Relaxed structures: In0.625Al0.375As0.9375P0.0625/GaAs0.0625P0.125Sb0.8125 on GaSb(001)

Each layer is strained to the substrate's lattice, and an alloy is one quasirandom cell.

Bulk GaAs0.0625P0.125Sb0.8125, strained in its (001) plane (1 As, 16 Ga, 2 P and 13 Sb atoms), relaxed in r2SCAN+rVV10:
32
Lattice="8.6394 0 0 0 8.6394 0 0 0 11.7763" pbc="T T T"
Ga 4.283 4.152 0.602
Ga 4.187 0.13 0.732
Ga 0.013 4.315 0.707
Ga 0.159 0.016 0.845
P 2.191 0.033 2.159
Sb 6.471 0.027 2.159
Sb 2.175 4.296 2.176
Sb 6.45 4.292 2.171
Ga 2.186 6.637 3.519
Ga 2.164 2.011 3.557
Ga 6.486 2.134 3.707
Ga 6.457 6.507 3.665
Sb 0.049 2.118 5.144
Sb 4.28 2.119 5.137
Sb 0.043 6.524 5.137
Sb 4.276 6.526 5.133
Ga 0.03 4.3 6.626
Ga 4.29 4.323 6.584
Ga 0.104 0.025 6.743
Ga 4.218 0.003 6.704
As 2.19 0.028 8.146
Sb 6.453 0.021 8.131
Sb 2.187 4.303 8.139
Sb 6.451 4.295 8.135
Ga 2.176 6.579 9.499
Ga 2.297 2.073 9.616
Ga 6.47 6.505 9.611
Ga 6.316 2.123 9.719
Sb 0.025 2.122 11.042
P 4.269 2.107 11.056
Sb 0.044 6.526 11.052
Sb 4.281 6.499 11.068

A superlattice of the two layers (9 Al, 23 As, 24 Ga, 15 In, 5 P and 20 Sb atoms), relaxed in r2SCAN:
96
Lattice="8.6394 0 0 0 8.6394 0 0 0 34.7485" pbc="T T T"
In 0.019 4.363 0.613
Al 4.307 4.34 0.672
In 8.555 8.583 0.707
Al 4.395 8.61 0.772
As 2.25 4.329 2.042
As 2.242 8.627 2.03
As 6.397 4.426 2.053
P 6.384 8.532 2.137
In 6.452 2.138 3.486
In 2.18 2.152 3.531
Al 6.446 6.512 3.459
In 2.185 6.485 3.551
As 4.452 6.48 4.919
As 8.505 6.483 4.869
As 4.329 2.158 5.036
As 8.624 2.158 4.992
In 4.366 4.358 6.474
In 8.588 4.36 6.463
In 4.364 8.6 6.477
In 8.592 8.6 6.468
As 2.166 4.428 7.932
As 2.167 8.528 7.933
As 6.47 0 8.056
As 6.47 4.317 8.054
In 2.205 2.155 9.339
Al 6.452 2.159 9.333
Al 2.196 6.48 9.315
Al 6.452 6.477 9.316
As 8.633 6.478 10.513
As 8.525 2.157 10.647
As 4.338 6.48 10.685
As 4.454 2.155 10.807
Al 4.374 4.355 12.06
In 8.575 4.363 12.074
Al 4.4 8.599 12.076
In 8.556 8.591 12.076
As 2.263 4.326 13.346
As 2.264 8.637 13.341
P 6.362 8.518 13.482
As 6.363 4.434 13.561
In 2.195 2.162 14.835
In 6.428 2.078 14.879
In 2.203 6.482 14.85
Al 6.424 6.566 14.893
As 8.56 6.524 16.233
As 0.014 2.136 16.317
As 4.39 6.516 16.344
As 4.29 2.133 16.424
Ga 8.604 4.352 17.535
Ga 4.34 4.345 17.626
Ga 0.113 8.625 17.65
Ga 4.194 8.619 17.727
Sb 2.126 4.346 19.038
P 2.131 8.615 19.032
Sb 6.501 4.327 19.14
Sb 6.497 8.637 19.089
Ga 2.14 2.011 20.382
Ga 2.126 6.63 20.444
Ga 6.494 2.127 20.606
Ga 6.509 6.516 20.63
Sb 0.061 2.116 22.032
Sb 4.258 2.117 21.995
Sb 4.266 6.527 22.014
Sb 0.052 6.527 22.117
Ga 0.037 4.28 23.543
Ga 4.284 4.318 23.463
Ga 4.212 0.006 23.588
Ga 0.112 0.047 23.665
As 2.195 0.034 25.048
Sb 6.451 0.029 25.03
Sb 2.194 4.298 25.042
Sb 6.448 4.29 25.029
Ga 2.177 6.582 26.396
Ga 2.299 2.071 26.516
Ga 6.48 6.503 26.511
Ga 6.32 2.128 26.621
P 4.266 2.106 27.932
Sb 0.035 2.124 27.954
Sb 0.056 6.522 27.971
Sb 4.281 6.502 27.954
Ga 4.267 4.142 29.242
Ga 4.194 0.141 29.383
Ga 0.042 4.309 29.415
Ga 0.168 0.021 29.545
P 2.231 0.049 30.842
Sb 6.445 0.037 30.826
Sb 6.421 4.278 30.788
Sb 2.218 4.283 30.887
Ga 2.257 6.657 32.194
Ga 2.223 1.993 32.303
Ga 6.39 6.475 32.266
Ga 6.44 2.16 32.362
Sb 0.017 6.515 33.607
Sb 0.014 2.116 33.751
Sb 4.332 2.118 33.943
Sb 4.307 6.517 33.879
